Relaxed structures from a DFT study of Rh(PF3) adsorbed on Rh(111)

They can include metastable forms and reference structures, such as a clean host or a free molecule. Learned potentials proposed many of the starting structures, and made any amorphous part.

A slab (F3PRh65), relaxed in rev-vdW-DF2 with the first 32 atoms held:
69
Lattice="10.7803 0 0 -5.3901 9.336 0 0 0 25" pbc="T T F"
Rh 0 1.556 6
Rh 2.695 1.556 6
Rh 5.39 1.556 6
Rh 8.085 1.556 6
Rh -1.347 3.89 6
Rh 1.347 3.89 6
Rh 4.043 3.89 6
Rh 6.738 3.89 6
Rh -2.695 6.224 6
Rh 0 6.224 6
Rh 2.695 6.224 6
Rh 5.39 6.224 6
Rh -4.043 8.558 6
Rh -1.348 8.558 6
Rh 1.348 8.558 6
Rh 4.043 8.558 6
Rh 1.347 0.778 8.2
Rh 4.043 0.778 8.2
Rh 6.738 0.778 8.2
Rh 9.433 0.778 8.2
Rh 0 3.112 8.2
Rh 2.695 3.112 8.2
Rh 5.39 3.112 8.2
Rh 8.085 3.112 8.2
Rh -1.347 5.446 8.2
Rh 1.347 5.446 8.2
Rh 4.043 5.446 8.2
Rh 6.738 5.446 8.2
Rh -2.695 7.78 8.2
Rh 0 7.78 8.2
Rh 2.695 7.78 8.2
Rh 5.39 7.78 8.2
Rh 2.691 0.002 10.37
Rh 5.385 0.002 10.366
Rh 8.077 0.005 10.367
Rh 10.772 0.007 10.368
Rh -1.347 2.346 10.387
Rh 1.338 2.333 10.36
Rh 4.037 2.337 10.365
Rh 6.733 2.338 10.366
Rh -2.693 4.672 10.372
Rh -0.001 4.668 10.363
Rh 2.692 4.677 10.359
Rh 5.386 4.671 10.37
Rh -4.041 7.001 10.366
Rh -1.348 6.998 10.372
Rh 1.337 6.995 10.387
Rh 4.033 7.006 10.368
Rh -0.002 1.559 12.546
Rh 2.686 1.555 12.537
Rh 5.385 1.559 12.531
Rh 8.074 1.558 12.536
Rh 1.398 3.862 12.537
Rh 4.039 3.898 12.537
Rh 6.719 3.894 12.534
Rh -2.718 6.237 12.533
Rh 2.692 6.225 12.546
Rh 5.377 6.232 12.533
Rh -4.056 8.566 12.533
Rh -1.36 8.572 12.533
Rh 1.341 8.566 12.536
Rh 4.037 8.561 12.534
Rh -1.392 3.87 12.56
Rh -0.005 6.271 12.563
Rh -0.063 4.688 14.537
F -2.021 6.967 15.774
P -1.538 5.464 15.893
F 7.811 4.795 15.963
F -1.234 5.47 17.449

A slab (F3PRh65), relaxed in rev-vdW-DF2 with the first 32 atoms held:
69
Lattice="10.7803 0 0 -5.3901 9.336 0 0 0 25" pbc="T T F"
Rh 0 1.556 6
Rh 2.695 1.556 6
Rh 5.39 1.556 6
Rh 8.085 1.556 6
Rh -1.347 3.89 6
Rh 1.347 3.89 6
Rh 4.043 3.89 6
Rh 6.738 3.89 6
Rh -2.695 6.224 6
Rh 0 6.224 6
Rh 2.695 6.224 6
Rh 5.39 6.224 6
Rh -4.043 8.558 6
Rh -1.348 8.558 6
Rh 1.348 8.558 6
Rh 4.043 8.558 6
Rh 1.347 0.778 8.2
Rh 4.043 0.778 8.2
Rh 6.738 0.778 8.2
Rh 9.433 0.778 8.2
Rh 0 3.112 8.2
Rh 2.695 3.112 8.2
Rh 5.39 3.112 8.2
Rh 8.085 3.112 8.2
Rh -1.347 5.446 8.2
Rh 1.347 5.446 8.2
Rh 4.043 5.446 8.2
Rh 6.738 5.446 8.2
Rh -2.695 7.78 8.2
Rh 0 7.78 8.2
Rh 2.695 7.78 8.2
Rh 5.39 7.78 8.2
Rh -0.008 0.012 10.379
Rh 2.69 0.004 10.364
Rh 5.385 0.003 10.365
Rh 8.085 -0.001 10.364
Rh 1.335 2.337 10.373
Rh 4.035 2.338 10.37
Rh 6.73 2.344 10.359
Rh 9.422 2.335 10.364
Rh -0.01 4.664 10.378
Rh 2.683 4.669 10.368
Rh 5.389 4.672 10.368
Rh 8.086 4.661 10.382
Rh -4.045 7.006 10.371
Rh -1.352 7.005 10.364
Rh 1.34 7.005 10.368
Rh 4.04 7.009 10.367
Rh 8.018 1.533 12.537
Rh 2.699 1.563 12.536
Rh 5.377 1.562 12.534
Rh 1.352 3.901 12.537
Rh 4.036 3.899 12.532
Rh 6.725 3.894 12.544
Rh -2.704 6.233 12.534
Rh -0.005 6.237 12.533
Rh 2.692 6.232 12.53
Rh 5.379 6.23 12.535
Rh -4.048 8.555 12.535
Rh -1.353 8.562 12.532
Rh 1.339 8.562 12.537
Rh 4.034 8.565 12.545
Rh 0.037 1.531 12.559
Rh -1.361 3.936 12.57
Rh -1.302 2.319 14.534
F 1.161 4.191 15.539
P 0.206 2.979 15.91
F 1.335 1.964 16.351
F -0.202 3.486 17.355

A slab (F3PRh65), relaxed in rev-vdW-DF2 with the first 32 atoms held:
69
Lattice="10.7803 0 0 -5.3901 9.336 0 0 0 25" pbc="T T F"
Rh 0 1.556 6
Rh 2.695 1.556 6
Rh 5.39 1.556 6
Rh 8.085 1.556 6
Rh -1.347 3.89 6
Rh 1.347 3.89 6
Rh 4.043 3.89 6
Rh 6.738 3.89 6
Rh -2.695 6.224 6
Rh 0 6.224 6
Rh 2.695 6.224 6
Rh 5.39 6.224 6
Rh -4.043 8.558 6
Rh -1.348 8.558 6
Rh 1.348 8.558 6
Rh 4.043 8.558 6
Rh 1.347 0.778 8.2
Rh 4.043 0.778 8.2
Rh 6.738 0.778 8.2
Rh 9.433 0.778 8.2
Rh 0 3.112 8.2
Rh 2.695 3.112 8.2
Rh 5.39 3.112 8.2
Rh 8.085 3.112 8.2
Rh -1.347 5.446 8.2
Rh 1.347 5.446 8.2
Rh 4.043 5.446 8.2
Rh 6.738 5.446 8.2
Rh -2.695 7.78 8.2
Rh 0 7.78 8.2
Rh 2.695 7.78 8.2
Rh 5.39 7.78 8.2
Rh 2.691 0.003 10.362
Rh 5.39 0.004 10.362
Rh 8.08 0.021 10.39
Rh 10.765 0.004 10.363
Rh 1.331 2.335 10.372
Rh 4.044 2.336 10.37
Rh 6.747 2.328 10.387
Rh 9.418 2.332 10.372
Rh -0.013 4.659 10.376
Rh 2.685 4.668 10.362
Rh 5.389 4.665 10.364
Rh 8.075 4.661 10.365
Rh -1.352 7.004 10.362
Rh 1.343 7.013 10.369
Rh 4.033 7.011 10.365
Rh 6.731 7.005 10.363
Rh 0.06 1.505 12.536
Rh 2.7 1.561 12.535
Rh 5.368 1.563 12.528
Rh 4.023 3.899 12.532
Rh 6.706 3.919 12.535
Rh -1.371 3.979 12.537
Rh -2.708 6.24 12.527
Rh -0.003 6.238 12.537
Rh 2.685 6.219 12.53
Rh 5.375 6.228 12.528
Rh 4.046 8.537 12.535
Rh -4.047 8.552 12.529
Rh -1.355 8.561 12.525
Rh 1.335 8.555 12.526
Rh 1.334 3.887 12.561
Rh 8.076 1.564 12.786
Rh -0.872 2.62 14.517
P 7.888 1.49 14.993
F 6.504 0.704 15.275
F 8.701 0.541 15.998
F 7.477 2.692 15.971

A slab (F3PRh65), relaxed in rev-vdW-DF2 with the first 32 atoms held:
69
Lattice="10.7803 0 0 -5.3901 9.336 0 0 0 25" pbc="T T F"
Rh 0 1.556 6
Rh 2.695 1.556 6
Rh 5.39 1.556 6
Rh 8.085 1.556 6
Rh -1.347 3.89 6
Rh 1.347 3.89 6
Rh 4.043 3.89 6
Rh 6.738 3.89 6
Rh -2.695 6.224 6
Rh 0 6.224 6
Rh 2.695 6.224 6
Rh 5.39 6.224 6
Rh -4.043 8.558 6
Rh -1.348 8.558 6
Rh 1.348 8.558 6
Rh 4.043 8.558 6
Rh 1.347 0.778 8.2
Rh 4.043 0.778 8.2
Rh 6.738 0.778 8.2
Rh 9.433 0.778 8.2
Rh 0 3.112 8.2
Rh 2.695 3.112 8.2
Rh 5.39 3.112 8.2
Rh 8.085 3.112 8.2
Rh -1.347 5.446 8.2
Rh 1.347 5.446 8.2
Rh 4.043 5.446 8.2
Rh 6.738 5.446 8.2
Rh -2.695 7.78 8.2
Rh 0 7.78 8.2
Rh 2.695 7.78 8.2
Rh 5.39 7.78 8.2
Rh 2.688 0.003 10.368
Rh 5.388 0.007 10.367
Rh 8.082 0.004 10.371
Rh 10.776 0.003 10.364
Rh 1.342 2.337 10.365
Rh 4.043 2.333 10.364
Rh 6.729 2.346 10.379
Rh 9.428 2.337 10.364
Rh -0.008 4.672 10.37
Rh 2.687 4.678 10.359
Rh 5.38 4.669 10.364
Rh 8.073 4.671 10.373
Rh -1.359 7.003 10.368
Rh 1.347 7.006 10.368
Rh 4.044 6.995 10.382
Rh 6.727 6.998 10.378
Rh -0.006 1.56 12.532
Rh 2.686 1.56 12.537
Rh 5.382 1.563 12.546
Rh 8.08 1.553 12.535
Rh -1.344 3.897 12.536
Rh 1.335 3.896 12.534
Rh 3.975 3.867 12.537
Rh -2.69 6.234 12.537
Rh -0.006 6.233 12.532
Rh 2.682 6.228 12.544
Rh -4.048 8.571 12.533
Rh -1.35 8.566 12.53
Rh 1.337 8.564 12.535
Rh 4.034 8.567 12.534
Rh 6.774 3.865 12.559
Rh 5.376 6.271 12.57
Rh 5.433 4.653 14.533
F -2.852 6.487 15.526
P 6.935 5.312 15.916
F 8.029 4.28 16.404
F 6.517 5.873 17.337

A slab (F3PRh65), relaxed in rev-vdW-DF2 with the first 32 atoms held:
69
Lattice="10.7803 0 0 -5.3901 9.336 0 0 0 25" pbc="T T F"
Rh 0 1.556 6
Rh 2.695 1.556 6
Rh 5.39 1.556 6
Rh 8.085 1.556 6
Rh -1.347 3.89 6
Rh 1.347 3.89 6
Rh 4.043 3.89 6
Rh 6.738 3.89 6
Rh -2.695 6.224 6
Rh 0 6.224 6
Rh 2.695 6.224 6
Rh 5.39 6.224 6
Rh -4.043 8.558 6
Rh -1.348 8.558 6
Rh 1.348 8.558 6
Rh 4.043 8.558 6
Rh 1.347 0.778 8.2
Rh 4.043 0.778 8.2
Rh 6.738 0.778 8.2
Rh 9.433 0.778 8.2
Rh 0 3.112 8.2
Rh 2.695 3.112 8.2
Rh 5.39 3.112 8.2
Rh 8.085 3.112 8.2
Rh -1.347 5.446 8.2
Rh 1.347 5.446 8.2
Rh 4.043 5.446 8.2
Rh 6.738 5.446 8.2
Rh -2.695 7.78 8.2
Rh 0 7.78 8.2
Rh 2.695 7.78 8.2
Rh 5.39 7.78 8.2
Rh 0.001 0.012 10.386
Rh 5.385 0.003 10.365
Rh 8.081 0.004 10.365
Rh -1.345 2.338 10.374
Rh 1.347 2.334 10.364
Rh 4.041 2.343 10.357
Rh 6.734 2.337 10.369
Rh -2.693 4.667 10.366
Rh 0 4.664 10.373
Rh 2.684 4.66 10.388
Rh 5.38 4.672 10.367
Rh -1.352 7.004 10.369
Rh 1.343 7.004 10.365
Rh 4.034 7.007 10.367
Rh 6.729 7.009 10.367
Rh -2.704 9.334 10.359
Rh 2.751 1.527 12.532
Rh 5.388 1.565 12.536
Rh 8.067 1.56 12.534
Rh -1.372 3.905 12.535
Rh 4.039 3.891 12.546
Rh 6.723 3.898 12.532
Rh -2.709 6.234 12.531
Rh -0.011 6.237 12.532
Rh 2.688 6.231 12.536
Rh 5.385 6.228 12.533
Rh -4.044 8.563 12.547
Rh -1.355 8.556 12.536
Rh 1.343 8.56 12.53
Rh 4.031 8.559 12.536
Rh -0.046 1.536 12.561
Rh 1.343 3.933 12.569
Rh 1.296 2.318 14.536
F -1.18 4.18 15.525
P -0.209 2.984 15.911
F 9.455 1.965 16.374
F 0.201 3.52 17.344

A slab (F3PRh65), relaxed in rev-vdW-DF2 with the first 32 atoms held:
69
Lattice="10.7803 0 0 -5.3901 9.336 0 0 0 25" pbc="T T F"
Rh 0 1.556 6
Rh 2.695 1.556 6
Rh 5.39 1.556 6
Rh 8.085 1.556 6
Rh -1.347 3.89 6
Rh 1.347 3.89 6
Rh 4.043 3.89 6
Rh 6.738 3.89 6
Rh -2.695 6.224 6
Rh 0 6.224 6
Rh 2.695 6.224 6
Rh 5.39 6.224 6
Rh -4.043 8.558 6
Rh -1.348 8.558 6
Rh 1.348 8.558 6
Rh 4.043 8.558 6
Rh 1.347 0.778 8.2
Rh 4.043 0.778 8.2
Rh 6.738 0.778 8.2
Rh 9.433 0.778 8.2
Rh 0 3.112 8.2
Rh 2.695 3.112 8.2
Rh 5.39 3.112 8.2
Rh 8.085 3.112 8.2
Rh -1.347 5.446 8.2
Rh 1.347 5.446 8.2
Rh 4.043 5.446 8.2
Rh 6.738 5.446 8.2
Rh -2.695 7.78 8.2
Rh 0 7.78 8.2
Rh 2.695 7.78 8.2
Rh 5.39 7.78 8.2
Rh 5.389 0.003 10.358
Rh 1.347 2.334 10.367
Rh 4.036 2.341 10.37
Rh 6.73 2.344 10.364
Rh 9.429 2.338 10.363
Rh -0.006 4.675 10.367
Rh 2.694 4.672 10.364
Rh 5.383 4.681 10.383
Rh 8.075 4.683 10.373
Rh -1.36 7.009 10.366
Rh 1.347 7 10.368
Rh 4.045 6.997 10.38
Rh 6.72 6.999 10.387
Rh -2.702 9.33 10.367
Rh 2.696 9.333 10.364
Rh 5.39 9.33 10.37
Rh -0.012 1.561 12.529
Rh 2.683 1.565 12.546
Rh 5.383 1.551 12.526
Rh 8.074 1.561 12.527
Rh -1.358 3.892 12.53
Rh 1.332 3.889 12.532
Rh 4.019 3.872 12.529
Rh 6.748 3.879 12.529
Rh -0.003 6.221 12.545
Rh 2.658 6.224 12.53
Rh 1.336 8.569 12.527
Rh 4.026 8.584 12.532
Rh -2.691 6.205 12.583
Rh -4.079 8.586 12.58
Rh -1.311 8.581 12.572
Rh 5.363 6.217 12.746
Rh -2.663 7.838 14.479
P 5.153 6.063 14.86
F 5.269 4.667 15.591
F 3.854 6.572 15.601
F 6.194 6.832 15.831
